Relaxed structures from a DFT study of Fe on W's site in free-standing monolayer 2H-WSe2

They can include metastable forms and reference structures, such as a clean host or a free molecule. Learned potentials proposed many of the starting structures, and made any amorphous part.

A slab (FeSe72W35, net moment 2 μB), relaxed in rev-vdW-DF2:
108
Lattice="19.8263 0 0 -9.9132 17.1701 0 0 0 19" pbc="T T F"
Se 3.285 1.897 7.825
Se 6.6 1.903 7.82
Se 9.908 1.906 7.818
Se 13.21 1.907 7.82
Se 16.502 1.923 7.805
Se -1.651 4.782 7.804
Se 1.642 4.781 7.806
Se 4.949 4.764 7.82
Se 8.255 4.766 7.82
Se 11.561 4.768 7.819
Se 14.865 4.776 7.82
Se -3.306 7.632 7.819
Se -0.001 7.638 7.821
Se 3.304 7.633 7.821
Se 6.605 7.628 7.818
Se 9.91 7.628 7.819
Se 13.216 7.63 7.818
Se -4.956 10.491 7.819
Se -1.65 10.495 7.818
Se 1.656 10.497 7.818
Se 4.962 10.498 7.82
Se 8.257 10.487 7.821
Se 11.568 10.485 7.82
Se -6.597 13.349 7.803
Se 9.916 13.33 7.805
Se -3.3 13.351 7.821
Se 0.005 13.356 7.818
Se 3.314 13.36 7.825
Se 6.617 13.369 7.803
Se -4.952 16.202 7.806
Se -1.652 16.215 7.82
Se 1.659 16.219 7.82
Se 4.973 16.216 7.803
Se -0.016 1.867 7.895
Se -8.304 16.222 7.894
Se 8.389 16.29 7.946
W 9.915 0.001 9.5
W 16.487 0.04 9.5
Fe 0.114 0.065 9.5
W 1.644 2.897 9.5
W 4.945 2.855 9.5
W 8.254 2.857 9.5
W 11.557 2.861 9.5
W 14.861 2.867 9.5
W 18.111 2.9 9.5
W -3.3 5.725 9.5
W -0.002 5.725 9.5
W 3.295 5.721 9.5
W 6.601 5.72 9.5
W 9.909 5.721 9.5
W 13.212 5.725 9.5
W -1.655 8.588 9.5
W 1.654 8.59 9.5
W 4.958 8.587 9.5
W 8.256 8.579 9.5
W 11.565 8.579 9.5
W 14.868 8.584 9.5
W -6.605 11.45 9.5
W -3.303 11.443 9.5
W 0.004 11.449 9.5
W 3.309 11.448 9.5
W 9.914 11.437 9.5
W 6.611 11.462 9.5
W 11.567 14.234 9.5
W -4.957 14.305 9.5
W -1.647 14.307 9.5
W 1.655 14.312 9.5
W 4.977 14.32 9.5
W 8.278 14.258 9.5
W -6.583 17.146 9.5
W -3.312 17.164 9.5
W 3.319 17.164 9.5
Se -0.016 1.866 11.104
Se -8.304 16.223 11.105
Se 8.389 16.29 11.052
Se 3.285 1.897 11.175
Se 6.6 1.903 11.18
Se 9.908 1.906 11.182
Se 13.21 1.907 11.179
Se 16.502 1.923 11.195
Se -1.651 4.782 11.196
Se 1.642 4.78 11.194
Se 4.948 4.764 11.18
Se 8.255 4.766 11.18
Se 11.561 4.768 11.181
Se 14.864 4.776 11.18
Se -3.306 7.632 11.181
Se -0.001 7.637 11.179
Se 3.304 7.633 11.179
Se 6.605 7.628 11.182
Se 9.91 7.628 11.181
Se 13.216 7.63 11.182
Se -4.956 10.491 11.181
Se -1.65 10.495 11.182
Se 1.656 10.497 11.182
Se 4.962 10.498 11.18
Se 8.257 10.487 11.179
Se 11.568 10.485 11.18
Se -6.597 13.349 11.197
Se 9.916 13.33 11.195
Se -3.3 13.351 11.179
Se 0.005 13.356 11.182
Se 3.314 13.36 11.175
Se 6.617 13.369 11.196
Se -4.953 16.202 11.194
Se -1.652 16.215 11.179
Se 1.66 16.219 11.18
Se 4.973 16.216 11.196

A slab (FeSe72W35, charge -1, net moment 3 μB), relaxed in rev-vdW-DF2:
108
Lattice="19.8263 0 0 -9.9132 17.1701 0 0 0 19" pbc="T T F"
Se 3.311 1.913 7.816
Se 6.61 1.906 7.822
Se 9.913 1.907 7.819
Se 13.216 1.906 7.821
Se 16.515 1.913 7.815
Se -1.645 4.779 7.801
Se 1.645 4.78 7.801
Se 4.955 4.773 7.822
Se 8.26 4.77 7.821
Se 11.566 4.77 7.821
Se 14.871 4.773 7.821
Se -3.303 7.632 7.82
Se 0 7.636 7.822
Se 3.303 7.632 7.82
Se 6.607 7.633 7.819
Se 9.913 7.633 7.821
Se 13.219 7.633 7.819
Se -4.956 10.495 7.82
Se -1.651 10.495 7.817
Se 1.651 10.495 7.817
Se 4.956 10.495 7.82
Se 8.258 10.494 7.821
Se 11.569 10.494 7.821
Se 9.914 13.348 7.815
Se -6.597 13.357 7.801
Se -3.301 13.354 7.822
Se 0 13.355 7.818
Se 3.302 13.354 7.822
Se 6.598 13.359 7.801
Se -4.952 16.207 7.801
Se -1.653 16.217 7.82
Se 1.653 16.216 7.82
Se 4.953 16.207 7.801
Se 0.001 1.848 7.914
Se -8.313 16.248 7.912
Se 8.316 16.249 7.914
Fe 0.001 0.002 9.498
W 3.363 0.015 9.5
W 9.913 0 9.5
W 16.464 0.016 9.5
W 1.694 2.907 9.5
W 4.959 2.864 9.501
W 8.263 2.861 9.5
W 11.563 2.861 9.5
W 14.867 2.864 9.5
W 18.132 2.906 9.5
W -3.292 5.725 9.5
W 0 5.724 9.5
W 3.292 5.725 9.5
W 6.608 5.728 9.5
W 9.913 5.725 9.5
W 13.218 5.727 9.5
W -4.955 8.587 9.5
W -1.654 8.59 9.5
W 1.653 8.59 9.5
W 4.955 8.587 9.5
W 8.258 8.586 9.5
W 11.568 8.585 9.5
W -3.302 11.445 9.5
W 0 11.448 9.5
W 3.302 11.445 9.5
W 9.914 11.445 9.5
W -6.602 11.458 9.5
W 6.603 11.459 9.499
W -4.957 14.31 9.5
W -1.648 14.309 9.5
W 1.648 14.309 9.5
W 4.958 14.31 9.5
W 8.245 14.252 9.499
W 11.583 14.252 9.499
W -3.31 17.161 9.5
W 3.31 17.161 9.5
Se 0 1.846 11.086
Se -8.315 16.249 11.086
Se 8.317 16.249 11.084
Se 3.311 1.913 11.185
Se 6.61 1.906 11.179
Se 9.913 1.907 11.181
Se 13.216 1.906 11.178
Se 16.515 1.913 11.185
Se -1.645 4.78 11.199
Se 1.644 4.78 11.199
Se 4.955 4.774 11.179
Se 8.26 4.77 11.179
Se 11.566 4.77 11.179
Se 14.871 4.774 11.178
Se -3.303 7.632 11.18
Se 0 7.636 11.178
Se 3.303 7.633 11.18
Se 6.607 7.634 11.181
Se 9.913 7.634 11.179
Se 13.219 7.633 11.181
Se -4.956 10.495 11.18
Se -1.651 10.495 11.182
Se 1.651 10.495 11.182
Se 4.956 10.496 11.18
Se 8.258 10.494 11.178
Se 11.569 10.494 11.178
Se 9.914 13.348 11.184
Se -6.597 13.357 11.199
Se -3.301 13.354 11.178
Se 0 13.354 11.182
Se 3.302 13.354 11.177
Se 6.598 13.359 11.198
Se -4.953 16.206 11.199
Se -1.653 16.216 11.18
Se 1.653 16.216 11.18
Se 4.953 16.207 11.198

A slab (FeSe72W35, charge -2, net moment 4 μB), relaxed in rev-vdW-DF2:
108
Lattice="19.8263 0 0 -9.9132 17.1701 0 0 0 19" pbc="T T F"
Se 3.297 1.894 7.825
Se 6.606 1.901 7.822
Se 9.911 1.905 7.82
Se 13.214 1.905 7.822
Se 16.512 1.913 7.821
Se -1.649 4.782 7.801
Se 1.643 4.777 7.801
Se 4.95 4.766 7.822
Se 8.256 4.768 7.822
Se 11.564 4.77 7.822
Se 14.87 4.774 7.822
Se -3.301 7.632 7.819
Se 0.002 7.634 7.821
Se 3.303 7.63 7.82
Se 6.606 7.633 7.82
Se 9.912 7.636 7.822
Se 13.219 7.635 7.82
Se -4.948 10.49 7.818
Se -1.646 10.491 7.817
Se 1.654 10.492 7.817
Se 4.957 10.495 7.82
Se 8.261 10.501 7.822
Se 11.569 10.499 7.822
Se -6.587 13.345 7.806
Se -3.293 13.348 7.82
Se 0.005 13.35 7.817
Se 3.303 13.352 7.822
Se 6.597 13.359 7.802
Se 9.921 13.368 7.826
Se -4.938 16.202 7.806
Se -1.646 16.21 7.818
Se 1.654 16.213 7.819
Se 4.948 16.207 7.801
Se -0.011 1.874 7.882
Se -8.252 16.21 7.858
Se 8.284 16.242 7.881
W 16.457 0.009 9.5
Fe 19.704 0.07 9.5
W 1.675 2.905 9.5
W 4.952 2.856 9.499
W 8.259 2.858 9.5
W 11.56 2.86 9.5
W 14.863 2.865 9.5
W 18.134 2.913 9.5
W -3.293 5.728 9.5
W -0.001 5.725 9.5
W 3.289 5.723 9.499
W 6.604 5.725 9.499
W 9.91 5.725 9.5
W 13.217 5.728 9.5
W -4.951 8.585 9.5
W -1.65 8.589 9.5
W 1.654 8.589 9.5
W 4.955 8.586 9.5
W 8.257 8.588 9.5
W 11.568 8.588 9.5
W -6.59 11.446 9.5
W -3.294 11.44 9.5
W 0.005 11.444 9.5
W 3.302 11.443 9.5
W 6.601 11.46 9.5
W 9.915 11.453 9.5
W -8.223 14.266 9.5
W -4.943 14.301 9.5
W -1.641 14.303 9.5
W 1.65 14.305 9.5
W 4.955 14.309 9.5
W 8.236 14.267 9.5
W -6.553 17.158 9.5
W -3.294 17.154 9.5
W 0.002 17.165 9.5
W 3.306 17.158 9.5
Se -0.01 1.874 11.118
Se -8.252 16.211 11.142
Se 8.286 16.242 11.117
Se 3.297 1.895 11.174
Se 6.605 1.902 11.177
Se 9.91 1.905 11.179
Se 13.213 1.906 11.178
Se 16.512 1.914 11.179
Se -1.649 4.782 11.198
Se 1.643 4.777 11.198
Se 4.95 4.766 11.177
Se 8.256 4.768 11.177
Se 11.564 4.77 11.178
Se 14.87 4.774 11.178
Se -3.301 7.632 11.18
Se 0.002 7.634 11.178
Se 3.303 7.63 11.179
Se 6.606 7.633 11.179
Se 9.912 7.635 11.177
Se 13.219 7.635 11.179
Se -4.947 10.49 11.182
Se -1.646 10.491 11.182
Se 1.654 10.492 11.183
Se 4.957 10.495 11.179
Se 8.26 10.5 11.177
Se 11.569 10.498 11.178
Se -6.587 13.345 11.194
Se -3.293 13.348 11.179
Se 0.005 13.349 11.182
Se 3.303 13.352 11.178
Se 6.598 13.359 11.198
Se 9.921 13.368 11.175
Se -4.938 16.202 11.194
Se -1.646 16.21 11.182
Se 1.653 16.213 11.18
Se 4.947 16.207 11.199
